Relaxed structures: BaYCu2Ge2

In BaYCu2Ge2, one Ba atom in 4 was replaced by Ca, Rb or La. All runs used one cell of 24 atoms, in which the atoms and the lattice relaxed.

BaYCu2Ge2 (P-3m1), relaxed in r2SCAN (VASP):
{"group": "P-3m1", "cell": {"a": 4.361, "c": 8.084}, "sites": [["Ba", "1a", 0, 0, 0], ["Cu", "2d", "1/3", "2/3", 0.686], ["Ge", "2d", "1/3", "2/3", 0.2972], ["Y", "1b", 0, 0, 0.5]]}

BaYCu2Ge2 (P-3m1), relaxed in PBEsol (Quantum ESPRESSO):
{"group": "P-3m1", "cell": {"a": 4.33, "c": 7.906}, "sites": [["Ba", "1a", 0, 0, 0], ["Cu", "2d", "1/3", "2/3", 0.3162], ["Ge", "2d", "1/3", "2/3", 0.701], ["Y", "1b", 0, 0, 0.5]]}

BaYCu2Ge2 (P-3m1), relaxed in SG4 (VASP):
{"group": "P-3m1", "cell": {"a": 4.343, "c": 7.883}, "sites": [["Ba", "1a", 0, 0, 0], ["Cu", "2d", "1/3", "2/3", 0.3166], ["Ge", "2d", "1/3", "2/3", 0.7002], ["Y", "1b", 0, 0, 0.5]]}

Ca substituting for Ba in BaYCu2Ge2 (P-3m1), 1 in 4, relaxed in r2SCAN (VASP):
{"group": "P-3m1", "cell": {"a": 8.655, "c": 8.01}, "sites": [["Ba", "3e", 0, 0.5, 0], ["Ca", "1a", 0, 0, 0], ["Cu", "2d", "1/3", "2/3", 0.3141], ["Cu", "6i", 0.1654, 0.3308, 0.6992], ["Ge", "2d", "1/3", "2/3", 0.6946], ["Ge", "6i", 0.1651, 0.3302, 0.2859], ["Y", "1b", 0, 0, 0.5], ["Y", "3f", 0, 0.5, 0.5]]}

Ca substituting for Ba in BaYCu2Ge2 (P-3m1), 1 in 4, relaxed in PBEsol (Quantum ESPRESSO):
{"group": "P-3m1", "cell": {"a": 8.612, "c": 7.805}, "sites": [["Ba", "3e", 0, 0.5, 0], ["Ca", "1a", 0, 0, 0], ["Cu", "2d", "1/3", "2/3", 0.3175], ["Cu", "6i", 0.1656, 0.3312, 0.6961], ["Ge", "2d", "1/3", "2/3", 0.6932], ["Ge", "6i", 0.1653, 0.3306, 0.2886], ["Y", "1b", 0, 0, 0.5], ["Y", "3f", 0, 0.5, 0.5]]}

Ca substituting for Ba in BaYCu2Ge2 (P-3m1), 1 in 4, relaxed in SG4 (VASP):
{"group": "P-3m1", "cell": {"a": 8.64, "c": 7.783}, "sites": [["Ba", "3e", 0, 0.5, 0], ["Ca", "1a", 0, 0, 0], ["Cu", "2d", "1/3", "2/3", 0.3171], ["Cu", "6i", 0.1657, 0.3314, 0.6951], ["Ge", "2d", "1/3", "2/3", 0.6932], ["Ge", "6i", 0.1654, 0.3309, 0.29], ["Y", "1b", 0, 0, 0.5], ["Y", "3f", 0, 0.5, 0.5]]}

Rb substituting for Ba in BaYCu2Ge2 (P-3m1), 1 in 4, relaxed in r2SCAN (VASP):
{"group": "P-3m1", "cell": {"a": 8.752, "c": 8.084}, "sites": [["Ba", "3e", 0, 0.5, 0], ["Cu", "2d", "1/3", "2/3", 0.3145], ["Cu", "6i", 0.1674, 0.3348, 0.6783], ["Ge", "2d", "1/3", "2/3", 0.7052], ["Ge", "6i", 0.1673, 0.3346, 0.3066], ["Rb", "1a", 0, 0, 0], ["Y", "1b", 0, 0, 0.5], ["Y", "3f", 0, 0.5, 0.5]]}

Rb substituting for Ba in BaYCu2Ge2 (P-3m1), 1 in 4, relaxed in PBEsol (Quantum ESPRESSO):
{"group": "P-3m1", "cell": {"a": 8.685, "c": 7.922}, "sites": [["Ba", "3e", 0, 0.5, 0], ["Cu", "2d", "1/3", "2/3", 0.3152], ["Cu", "6i", 0.1674, 0.3349, 0.6777], ["Ge", "2d", "1/3", "2/3", 0.7033], ["Ge", "6i", 0.1672, 0.3344, 0.3074], ["Rb", "1a", 0, 0, 0], ["Y", "1b", 0, 0, 0.5], ["Y", "3f", 0, 0.5, 0.5]]}

Rb substituting for Ba in BaYCu2Ge2 (P-3m1), 1 in 4, relaxed in SG4 (VASP):
{"group": "P-3m1", "cell": {"a": 8.71, "c": 7.912}, "sites": [["Ba", "3e", 0, 0.5, 0], ["Cu", "2d", "1/3", "2/3", 0.3154], ["Cu", "6i", 0.1674, 0.3349, 0.6773], ["Ge", "2d", "1/3", "2/3", 0.7024], ["Ge", "6i", 0.1673, 0.3345, 0.3084], ["Rb", "1a", 0, 0, 0], ["Y", "1b", 0, 0, 0.5], ["Y", "3f", 0, 0.5, 0.5]]}

La substituting for Ba in BaYCu2Ge2 (P-3m1), 1 in 4, relaxed in r2SCAN (VASP):
{"group": "P-3m1", "cell": {"a": 8.63, "c": 8.074}, "sites": [["Ba", "3e", 0, 0.5, 0], ["Cu", "2d", "1/3", "2/3", 0.3125], ["Cu", "6i", 0.1656, 0.3312, 0.7021], ["Ge", "2d", "1/3", "2/3", 0.695], ["Ge", "6i", 0.1641, 0.3282, 0.2794], ["La", "1a", 0, 0, 0], ["Y", "1b", 0, 0, 0.5], ["Y", "3f", 0, 0.5, 0.5]]}

La substituting for Ba in BaYCu2Ge2 (P-3m1), 1 in 4, relaxed in PBEsol (Quantum ESPRESSO):
{"group": "P-3m1", "cell": {"a": 8.595, "c": 7.851}, "sites": [["Ba", "3e", 0, 0.5, 0], ["Cu", "2d", "1/3", "2/3", 0.3174], ["Cu", "6i", 0.1656, 0.3311, 0.6982], ["Ge", "2d", "1/3", "2/3", 0.6928], ["Ge", "6i", 0.1643, 0.3287, 0.2823], ["La", "1a", 0, 0, 0], ["Y", "1b", 0, 0, 0.5], ["Y", "3f", 0, 0.5, 0.5]]}

La substituting for Ba in BaYCu2Ge2 (P-3m1), 1 in 4, relaxed in SG4 (VASP):
{"group": "P-3m1", "cell": {"a": 8.619, "c": 7.827}, "sites": [["Ba", "3e", 0, 0.5, 0], ["Cu", "2d", "1/3", "2/3", 0.3173], ["Cu", "6i", 0.1656, 0.3313, 0.6979], ["Ge", "2d", "1/3", "2/3", 0.6926], ["Ge", "6i", 0.1644, 0.3287, 0.283], ["La", "1a", 0, 0, 0], ["Y", "1b", 0, 0, 0.5], ["Y", "3f", 0, 0.5, 0.5]]}
